Relaxed structures: I41/amd TbAsO4(110) on 4H SiC(10-10)

2 cells of TbAsO4(110) on 2 of SiC(10-10), with [001] along [1-210]; the film is strained by +0.7% and −2.7% in the plane and +1.0% along its normal. The learned potential PET-MAD placed the film on the substrate, for up to three pairs of terminations. DFT then relaxed up to 6 Å on each side of the interface, with the rest of the substrate held and the rest of the film rigid, and the same atoms of each slab alone.

The interface (16 As, 56 C, 64 O, 56 Si and 16 Tb atoms), relaxed in r2SCAN+rVV10:
208
Lattice="6.1479 0 0 0 10.0628 0 0 0 51.84" pbc="T T F"
C 1.536 0.694 6.716
C 4.61 0.694 6.716
Si 1.536 2.399 6.777
Si 4.61 2.399 6.777
C 3.072 3.258 7.334
C 6.146 3.258 7.334
Si 3.072 9.985 7.325
Si 6.146 9.985 7.325
Si 3.072 5.066 7.631
Si 6.146 5.066 7.631
C 3.071 8.194 7.562
C 6.146 8.194 7.562
Si 1.535 7.62 8.296
Si 4.609 7.62 8.296
C 1.536 5.689 8.368
C 4.61 5.689 8.368
C 3.073 0.627 9.242
C 6.147 0.627 9.242
Si 0 2.467 9.277
Si 3.074 2.467 9.277
Si 1.536 0.002 10.113
Si 4.61 0.002 10.113
C 1.536 3.169 10.101
C 4.61 3.169 10.101
C 1.536 8.179 10.15
C 4.61 8.179 10.15
Si 1.537 5.047 10.173
Si 4.611 5.047 10.173
C 3.073 5.664 11.018
C 6.147 5.664 11.018
Si 0 7.579 11.011
Si 3.074 7.579 11.011
C 1.537 0.625 11.907
C 4.611 0.625 11.907
Si 1.537 2.516 11.907
Si 4.611 2.516 11.907
Si 0 0.001 12.794
Si 3.074 0.001 12.794
C 0 3.147 12.794
C 3.074 3.147 12.794
Si 0 5.033 12.794
Si 3.074 5.033 12.794
C 0 8.178 12.794
C 3.074 8.178 12.794
C 1.537 5.656 13.682
C 4.611 5.656 13.682
Si 1.537 7.548 13.682
Si 4.611 7.548 13.682
C 0 0.625 14.569
C 3.074 0.625 14.569
Si 0 2.516 14.569
Si 3.074 2.516 14.569
Si 1.537 0.001 15.456
Si 4.611 0.001 15.456
C 1.537 3.147 15.456
C 4.611 3.147 15.456
Si 1.537 5.033 15.456
Si 4.611 5.033 15.456
C 1.537 8.178 15.456
C 4.611 8.178 15.456
C 0 5.656 16.344
C 3.074 5.656 16.344
Si 0 7.548 16.344
Si 3.074 7.548 16.344
C 1.537 0.625 17.231
C 4.611 0.625 17.231
Si 1.537 2.516 17.231
Si 4.611 2.516 17.231
Si 0 0.001 18.119
Si 3.074 0.001 18.119
C 0 3.147 18.119
C 3.074 3.147 18.119
Si 0 5.033 18.119
Si 3.074 5.033 18.119
C 0 8.178 18.119
C 3.074 8.178 18.119
C 1.537 5.656 19.006
C 4.611 5.656 19.006
Si 1.537 7.548 19.006
Si 4.611 7.548 19.006
C 3.064 0.625 19.9
C 6.135 0.629 19.884
Si 3.073 2.516 19.906
Si 6.145 2.516 19.906
Si 1.513 0.021 20.786
Si 4.606 0.012 20.79
C 1.546 3.15 20.78
C 4.601 3.153 20.78
Si 1.54 5.029 20.784
Si 4.624 5.035 20.8
C 1.536 8.196 20.769
C 4.611 8.183 20.771
Si 0.011 7.541 21.633
Si 3.065 7.561 21.641
C 0.029 5.666 21.677
C 3.067 5.674 21.662
C 1.476 0.623 22.557
C 4.598 0.619 22.567
Si 1.452 2.498 22.633
Si 4.677 2.498 22.625
C 3.068 3.245 23.148
Si 3.03 0.053 23.421
C 6.136 3.172 23.442
C 0.021 8.194 23.406
C 3.05 8.214 23.435
Si 6.103 0.004 23.495
Si 0.011 4.978 23.484
Si 3.114 5.06 23.476
Si 4.618 7.47 23.993
C 4.646 5.738 24.245
C 1.562 5.669 24.388
Si 1.524 7.569 24.362
O 2.925 0.653 24.888
O 6.051 0.302 25.118
O 3.179 3.802 25.823
O 1.453 8.088 25.844
As 2.019 4.982 26.167
As 4.786 0.865 26.513
Tb 1.774 0.03 26.645
Tb 4.909 5.054 26.667
O 0.803 4.274 27.116
O 2.927 6.048 27.182
O 4.036 9.451 27.168
O 0.001 1.008 27.62
O 5.513 6.824 27.998
O 2.482 1.756 28.151
O 4.642 3.583 28.275
O 1.523 8.709 28.4
Tb 3.506 7.732 28.93
Tb 0.48 2.631 29.066
As 3.529 2.635 29.113
As 0.419 7.641 29.056
O 1.506 6.641 29.859
O 4.596 1.738 30.033
O 2.437 3.575 29.967
O 5.455 8.486 29.99
O 4.003 6.045 30.592
O 0.919 1.038 30.65
O 6.141 4.221 30.676
O 3.067 9.255 30.661
As 1.988 0.121 31.564
Tb 5.062 0.122 31.551
Tb 1.988 5.154 31.551
As 5.062 5.152 31.564
O 3.069 1.028 32.492
O 3.979 4.251 32.495
O 6.143 6.06 32.492
O 0.905 9.283 32.495
O 5.518 1.735 33.144
O 1.533 3.544 33.146
O 2.444 6.766 33.144
O 4.607 8.575 33.146
As 0.451 2.639 34.074
Tb 3.526 2.638 34.088
Tb 0.452 7.669 34.088
As 3.525 7.67 34.074
O 1.532 1.773 35.031
O 5.517 3.504 35.03
O 4.606 6.804 35.031
O 2.443 8.535 35.03
O 3.98 0.986 35.652
O 3.07 4.286 35.654
O 0.906 6.017 35.652
O 6.144 9.317 35.654
Tb 1.988 0.122 36.596
As 5.062 0.121 36.609
As 1.988 5.152 36.609
Tb 5.062 5.154 36.596
O 6.143 1.028 37.536
O 0.905 4.251 37.539
O 3.069 6.06 37.536
O 3.979 9.283 37.539
O 2.444 1.735 38.189
O 4.607 3.544 38.19
O 5.518 6.766 38.189
O 1.533 8.575 38.19
Tb 0.452 2.638 39.132
As 3.525 2.639 39.119
As 0.451 7.67 39.119
Tb 3.526 7.669 39.132
O 4.599 1.731 40.044
O 2.451 3.543 40.047
O 1.525 6.762 40.044
O 5.525 8.574 40.047
O 0.903 1.023 40.701
O 6.145 4.245 40.709
O 3.977 6.055 40.701
O 3.071 9.276 40.709
As 1.988 0.123 41.606
As 5.062 5.154 41.606
Tb 5.062 0.125 41.652
Tb 1.988 5.156 41.652
O 3.052 1.068 42.503
O 3.995 4.221 42.512
O 6.126 6.099 42.503
O 0.921 9.252 42.512
O 5.585 1.641 43.297
O 1.462 3.649 43.307
O 2.511 6.672 43.297
O 4.536 8.68 43.307
Tb 3.525 2.639 44.011
Tb 0.451 7.671 44.011
As 0.45 2.64 44.277
As 3.524 7.671 44.277
O 1.69 1.88 45.117
O 5.358 3.388 45.127
O 4.763 6.911 45.117
O 2.284 8.419 45.127

The strained slab of I41/amd TbAsO4(110) alone (16 As, 64 O and 16 Tb atoms), relaxed in r2SCAN+rVV10:
96
Lattice="6.1479 0 0 0 10.0628 0 0 0 33.6" pbc="T T F"
O 3.826 0.906 7.001
O 3.205 4.407 7.008
O 0.752 5.937 7.001
O 0.131 9.439 7.008
As 5.053 0.145 7.856
As 1.979 5.176 7.856
Tb 1.979 0.145 8.092
Tb 5.053 5.177 8.092
O 6.063 1.154 8.823
O 0.969 4.176 8.832
O 2.989 6.186 8.823
O 4.043 9.207 8.832
O 2.448 1.725 9.615
O 4.584 3.603 9.622
O 5.522 6.757 9.615
O 1.51 8.634 9.622
Tb 0.442 2.66 10.483
As 3.516 2.661 10.519
As 0.442 7.692 10.519
Tb 3.516 7.692 10.483
O 4.594 1.749 11.42
O 2.438 3.567 11.426
O 1.52 6.78 11.42
O 5.512 8.598 11.426
O 0.911 1.053 12.096
O 6.124 4.262 12.101
O 3.985 6.085 12.096
O 3.05 9.293 12.101
As 1.98 0.144 13.023
Tb 5.053 0.145 13.01
Tb 1.98 5.177 13.01
As 5.054 5.175 13.023
O 3.06 1.051 13.95
O 3.971 4.274 13.953
O 6.134 6.082 13.95
O 0.897 9.306 13.953
O 5.51 1.757 14.603
O 1.524 3.566 14.604
O 2.436 6.789 14.603
O 4.598 8.598 14.604
As 0.443 2.661 15.533
Tb 3.518 2.661 15.546
Tb 0.444 7.692 15.546
As 3.517 7.693 15.533
O 1.524 1.796 16.489
O 5.509 3.526 16.488
O 4.598 6.827 16.489
O 2.435 8.558 16.488
O 3.972 1.008 17.11
O 3.062 4.309 17.113
O 0.898 6.04 17.11
O 6.136 9.34 17.113
Tb 1.98 0.145 18.054
As 5.054 0.144 18.067
As 1.98 5.175 18.067
Tb 5.053 5.177 18.054
O 6.134 1.051 18.994
O 0.897 4.274 18.998
O 3.06 6.082 18.994
O 3.971 9.306 18.998
O 2.436 1.757 19.647
O 4.598 3.566 19.649
O 5.51 6.789 19.647
O 1.524 8.598 19.649
Tb 0.444 2.661 20.591
As 3.517 2.661 20.577
As 0.443 7.693 20.577
Tb 3.518 7.692 20.591
O 4.591 1.753 21.502
O 2.443 3.566 21.506
O 1.517 6.785 21.502
O 5.517 8.597 21.506
O 0.895 1.046 22.159
O 6.137 4.268 22.167
O 3.969 6.078 22.159
O 3.063 9.299 22.167
As 1.979 0.145 23.065
Tb 5.053 0.148 23.11
Tb 1.979 5.179 23.11
As 5.053 5.177 23.065
O 3.044 1.09 23.962
O 3.987 4.243 23.971
O 6.118 6.122 23.962
O 0.913 9.275 23.971
O 5.577 1.664 24.755
O 1.453 3.672 24.766
O 2.503 6.695 24.755
O 4.527 8.703 24.766
Tb 3.517 2.662 25.47
Tb 0.443 7.693 25.47
As 0.442 2.663 25.736
As 3.515 7.694 25.736
O 1.681 1.903 26.576
O 5.35 3.411 26.585
O 4.755 6.934 26.576
O 2.276 8.442 26.585
